Relaxed structures from a DFT study of the aqueous equilibrium [Cu(H2O)4]⁺ + C5H8NO2⁻ ⇌ [Cu(C5H8NO2)(H2O)] + 3 H2O; ligand, in any protonation state: L-prolinate

They can include metastable forms and fragments. Learned potentials proposed many of the starting structures.

A dissolved species (5 C, 1 Cu, 10 H, 1 N and 3 O atoms, singlet), relaxed in B3LYP-D4 in a continuum of water:
20
pbc="F F F"
Cu -1.891 0.787 0.414
O 1.568 2.497 -1.106
C 0.61 1.836 -0.635
O -0.616 2.103 -0.822
C 0.984 0.629 0.245
C 1.93 -0.367 -0.482
C 1.417 -1.751 -0.066
C -0.087 -1.515 0.053
N -0.194 -0.176 0.706
H 1.474 1.046 1.137
H 1.834 -0.245 -1.572
H 2.982 -0.197 -0.216
H 1.829 -2.045 0.914
H 1.667 -2.538 -0.793
H -0.551 -1.466 -0.943
H -0.626 -2.26 0.654
H -0.083 -0.324 1.71
O -3.756 1.408 0.47
H -4.068 1.848 -0.339
H -4.422 0.73 0.672

A dissolved species (5 C, 1 Cu, 12 H, 1 N and 4 O atoms, singlet), relaxed in B3LYP-D4 in a continuum of water:
23
pbc="F F F"
Cu 1.509 -0.378 0.312
O 1.027 -1.407 -1.656
C -0.228 -1.535 -1.764
O -0.825 -1.974 -2.78
C -1.111 -1.077 -0.594
C -1.715 0.335 -0.832
C -1.657 1.037 0.548
C -1.242 -0.068 1.522
N -0.383 -0.947 0.692
H -1.927 -1.81 -0.481
H -2.741 0.245 -1.214
H -1.131 0.891 -1.579
H -0.902 1.837 0.541
H -2.618 1.486 0.835
H -0.694 0.294 2.403
H -2.127 -0.632 1.867
H -0.298 -1.866 1.132
O 3.514 -0.303 0.687
O 1.652 1.77 -0.658
H 3.845 0.605 0.777
H 3.799 -0.758 1.496
H 1.845 2.445 0.011
H 2.408 1.808 -1.265

A dissolved species (5 C, 1 Cu, 14 H, 1 N and 5 O atoms, singlet), relaxed in B3LYP-D4 in a continuum of water:
26
pbc="F F F"
Cu -1.155 1.306 -0.097
O 1.153 0.562 1.879
C 1.485 -0.374 1.077
O 2.655 -0.592 0.699
C 0.332 -1.263 0.553
C 0.784 -2.523 -0.198
C 0.949 -2.077 -1.673
C 0.299 -0.676 -1.739
N -0.469 -0.514 -0.469
H -0.323 -1.487 1.406
H 1.702 -2.947 0.229
H -0.008 -3.282 -0.112
H 0.448 -2.779 -2.354
H 2.006 -2.026 -1.969
H 1.062 0.114 -1.781
H -0.382 -0.539 -2.589
H -1.334 -1.053 -0.578
O 0.665 2.784 0.365
O -2.408 2.888 -0.308
O -1.418 1.141 2.395
H 1.009 2.12 1.006
H 0.372 3.53 0.911
H -1.94 3.715 -0.511
H -3.081 2.801 -1.002
H -1.928 0.333 2.555
H -0.475 0.837 2.307

A dissolved species (5 C, 1 Cu, 10 H, 1 N and 3 O atoms, singlet), relaxed in B3LYP-D4 in a continuum of water:
20
pbc="F F F"
Cu -0.115 -2.072 -2.879
O 1.169 -2.249 -0.02
C 0.804 -1.126 -0.389
O 0.267 -0.83 -1.514
C 1.01 0.055 0.573
C 0.202 -0.063 1.878
C -1.11 0.662 1.559
C -0.643 1.869 0.754
N 0.504 1.328 -0.069
H 2.088 0.155 0.752
H 0.739 0.455 2.686
H 0.067 -1.112 2.172
H -1.768 0.024 0.947
H -1.663 0.966 2.457
H -1.392 2.3 0.079
H -0.234 2.655 1.402
H 1.252 2.023 -0.176
O -0.492 -3.284 -4.214
H 0.189 1.068 -1.021
H -0.872 -2.825 -4.977

A dissolved species (5 C, 1 Cu, 12 H, 1 N and 4 O atoms, singlet), relaxed in B3LYP-D4 in a continuum of water:
23
pbc="F F F"
Cu 1.561 -0.468 0.316
O 1.035 -1.436 -1.675
C -0.225 -1.517 -1.781
O -0.84 -1.918 -2.802
C -1.088 -1.047 -0.602
C -1.647 0.388 -0.818
C -1.544 1.076 0.566
C -1.173 -0.055 1.527
N -0.353 -0.961 0.685
H -1.928 -1.753 -0.497
H -2.681 0.336 -1.183
H -1.058 0.93 -1.573
H -0.751 1.838 0.557
H -2.479 1.569 0.865
H -0.608 0.274 2.409
H -2.08 -0.585 1.868
H -0.308 -1.887 1.115
O 3.562 -0.459 0.685
O 1.838 1.666 -0.668
H 3.977 0.389 0.454
H 3.824 -0.626 1.605
H 0.99 1.91 -1.072
H 1.976 2.337 0.018

A dissolved species (5 C, 1 Cu, 12 H, 1 N and 4 O atoms, singlet), relaxed in B3LYP-D4 in a continuum of water:
23
pbc="F F F"
Cu 1.501 -0.4 0.377
O 1.049 -1.367 -1.633
C -0.205 -1.475 -1.77
O -0.788 -1.871 -2.811
C -1.105 -1.049 -0.601
C -1.697 0.375 -0.8
C -1.661 1.028 0.604
C -1.27 -0.113 1.546
N -0.4 -0.968 0.702
H -1.929 -1.779 -0.527
H -2.715 0.305 -1.205
H -1.094 0.952 -1.516
H -0.902 1.823 0.639
H -2.625 1.472 0.889
H -0.737 0.215 2.449
H -2.164 -0.684 1.854
H -0.329 -1.902 1.111
O 3.486 -0.322 0.806
O 1.656 1.725 -0.678
H 3.889 0.522 0.544
H 3.714 -0.431 1.744
H 2.218 2.353 -0.198
H 2.111 1.592 -1.524

A dissolved species (5 C, 1 Cu, 14 H, 1 N and 5 O atoms, singlet), relaxed in B3LYP-D4 in a continuum of water:
26
pbc="F F F"
Cu -1.151 1.309 -0.106
O 1.157 0.579 1.871
C 1.492 -0.363 1.077
O 2.662 -0.585 0.704
C 0.339 -1.256 0.556
C 0.792 -2.517 -0.191
C 0.956 -2.076 -1.667
C 0.303 -0.677 -1.738
N -0.465 -0.512 -0.468
H -0.314 -1.478 1.411
H 1.711 -2.939 0.237
H 0.001 -3.277 -0.102
H 0.457 -2.782 -2.346
H 2.014 -2.023 -1.963
H 1.063 0.115 -1.784
H -0.379 -0.544 -2.588
H -1.328 -1.053 -0.573
O 0.656 2.79 0.347
O -2.414 2.882 -0.302
O -1.414 1.134 2.41
H 1.006 2.134 0.992
H 0.356 3.537 0.886
H -1.972 3.694 -0.6
H -3.149 2.752 -0.923
H -1.912 0.316 2.555
H -0.469 0.843 2.306

A dissolved species with 12 outer waters (5 C, 1 Cu, 34 H, 1 N and 15 O atoms, singlet), relaxed in B3LYP-D4 in a continuum of water:
56
pbc="F F F"
Cu -1.176 -1.456 0.705
O 2.617 0.169 -0.253
C 1.556 -0.399 0.119
O 0.42 -0.211 -0.411
C 1.679 -1.349 1.309
C 2.7 -2.486 1.067
C 2.162 -3.631 1.928
C 0.654 -3.496 1.728
N 0.404 -2.02 1.714
H 2.016 -0.723 2.15
H 2.694 -2.777 0.005
H 3.72 -2.177 1.329
H 2.422 -3.472 2.988
H 2.543 -4.617 1.623
H 0.359 -3.926 0.759
H 0.044 -3.96 2.514
H 0.216 -1.718 2.679
O -2.922 -1.092 -0.024
H -2.919 -0.352 -0.694
H -3.392 -1.843 -0.475
O -4.701 -0.76 -3.174
H -5.597 -0.394 -3.2
H -4.154 -0.078 -2.716
O 0.777 1.767 3.18
H 0.307 1.983 2.336
H 0.628 2.532 3.754
O -3.149 2.796 0.195
H -3.732 2.507 0.913
H -2.233 2.582 0.505
O -3.002 0.915 -1.8
H -2.083 1.063 -2.135
H -3.161 1.643 -1.149
O 2.905 2.333 -1.879
H 2.776 1.539 -1.3
H 2.648 2.014 -2.772
O 1.802 1.242 -4.237
H 1.655 1.843 -4.983
H 0.947 1.231 -3.743
O 0.619 3.615 -1.241
H 1.525 3.264 -1.459
H 0.644 4.57 -1.399
O -4.347 -2.871 -1.461
H -3.824 -3.548 -1.916
H -4.534 -2.182 -2.147
O -0.535 2.192 0.797
H -0.092 2.807 0.163
H -0.357 1.31 0.41
O -0.377 1.296 -2.525
H -0.196 2.206 -2.205
H -0.003 0.727 -1.804
O 0.003 -0.622 4.311
H 0.233 0.256 3.919
H -0.945 -0.567 4.503
O 4.803 0.508 1.368
H 4.944 1.465 1.332
H 4.009 0.353 0.8

A dissolved species with 12 outer waters (5 C, 1 Cu, 36 H, 1 N and 16 O atoms, singlet), relaxed in B3LYP-D4 in a continuum of water:
59
pbc="F F F"
Cu -1.279 0.002 0.827
O -1.111 -0.877 -1.685
C -2.184 -1.555 -1.708
O -2.916 -1.701 -2.719
C -2.634 -2.245 -0.422
C -4.065 -1.872 0.034
C -4.014 -1.939 1.583
C -2.596 -2.427 1.903
N -1.796 -1.925 0.759
H -2.588 -3.333 -0.614
H -4.799 -2.566 -0.397
H -4.322 -0.859 -0.307
H -4.18 -0.941 2.016
H -4.772 -2.615 2.003
H -2.195 -2.049 2.853
H -2.56 -3.53 1.922
H -0.906 -2.426 0.704
O 0.857 -0.366 1.63
O -1.477 1.962 0.772
H 1.517 0.363 1.547
H 0.899 -0.693 2.562
H -2.084 2.217 0.027
H -0.641 2.469 0.599
O 2.687 1.602 1.054
H 2.912 1.214 0.173
H 2.075 2.345 0.843
O 4.193 1.578 3.31
H 3.703 1.606 2.45
H 5.13 1.655 3.074
O 0.979 -1.244 4.215
H 0.881 -2.206 4.277
H 1.922 -1.063 4.462
O -3.004 2.517 -1.377
H -3.107 3.462 -1.564
H -2.375 2.179 -2.067
O 1.257 2.526 -2.346
H 1.836 1.761 -2.114
H 0.426 2.132 -2.698
O 2.888 0.481 -1.44
H 3.698 0.222 -1.934
H 2.374 -0.351 -1.276
O 1.344 -1.673 -0.738
H 0.464 -1.467 -1.131
H 1.244 -1.35 0.187
O -2.455 -0.201 -4.956
H -2.628 -0.768 -4.157
H -3.333 0.058 -5.274
O 3.57 -0.61 4.82
H 4.175 -1.325 4.574
H 3.832 0.158 4.249
O -1.173 1.406 -3.058
H -1.577 1.099 -3.899
H -1.098 0.554 -2.546
O 0.768 3.347 0.155
H 0.739 4.312 0.225
H 0.922 3.137 -0.811
O 5.163 -0.219 -2.877
H 5.517 0.532 -3.381
H 5.9 -0.5 -2.313

A dissolved species with 12 outer waters (5 C, 1 Cu, 38 H, 1 N and 17 O atoms, singlet), relaxed in B3LYP-D4 in a continuum of water:
62
pbc="F F F"
Cu -0.326 0.031 -1.568
O 0.234 -0.663 0.865
C 0.84 -1.768 0.705
O 1.775 -2.176 1.432
C 0.354 -2.629 -0.48
C 1.222 -3.851 -0.804
C 2.301 -3.32 -1.78
C 1.806 -1.913 -2.192
N 0.392 -1.811 -1.725
H -0.692 -2.893 -0.263
H 1.645 -4.306 0.1
H 0.592 -4.605 -1.298
H 2.402 -3.98 -2.654
H 3.287 -3.253 -1.3
H 2.389 -1.13 -1.687
H 1.844 -1.722 -3.273
H -0.193 -2.298 -2.409
O 0.998 1.816 -1.102
O -1.76 1.379 -2.07
O -2.466 -0.454 1.181
H 1.924 1.572 -0.854
H 0.608 2.246 -0.298
H -1.37 2.083 -2.641
H -2.595 1.039 -2.478
H -2.941 -0.964 0.481
H -1.505 -0.585 0.994
O 2.744 1.222 4.063
H 2.994 2.157 4.007
H 1.803 1.187 3.751
O -0.192 2.974 1.096
H 0.01 2.339 1.824
H -1.138 2.799 0.895
O -4.188 0.356 -2.612
H -4.669 0.288 -3.45
H -4.722 0.955 -2.026
O -2.28 0.277 3.829
H -2.861 1.036 3.986
H -2.502 -0.03 2.919
O -5.339 1.925 -0.718
H -5.661 2.798 -0.991
H -4.481 2.099 -0.255
O 3.541 1.097 -0.432
H 3.583 0.628 0.442
H 4.132 1.859 -0.338
O 3.647 -0.272 1.925
H 2.94 -0.959 1.835
H 3.382 0.282 2.699
O -3.635 -1.774 -0.931
H -4.456 -2.256 -0.748
H -3.887 -1.076 -1.581
O 0.289 0.989 2.967
H 0.359 0.319 2.234
H -0.577 0.797 3.394
O -2.799 2.145 0.35
H -2.413 2 -0.545
H -2.727 1.242 0.75
O -0.059 3.151 -3.236
H -0.177 4.093 -3.04
H 0.491 2.798 -2.493
O 6.173 -1.334 2.137
H 5.264 -0.953 2.056
H 6.647 -1.003 1.359
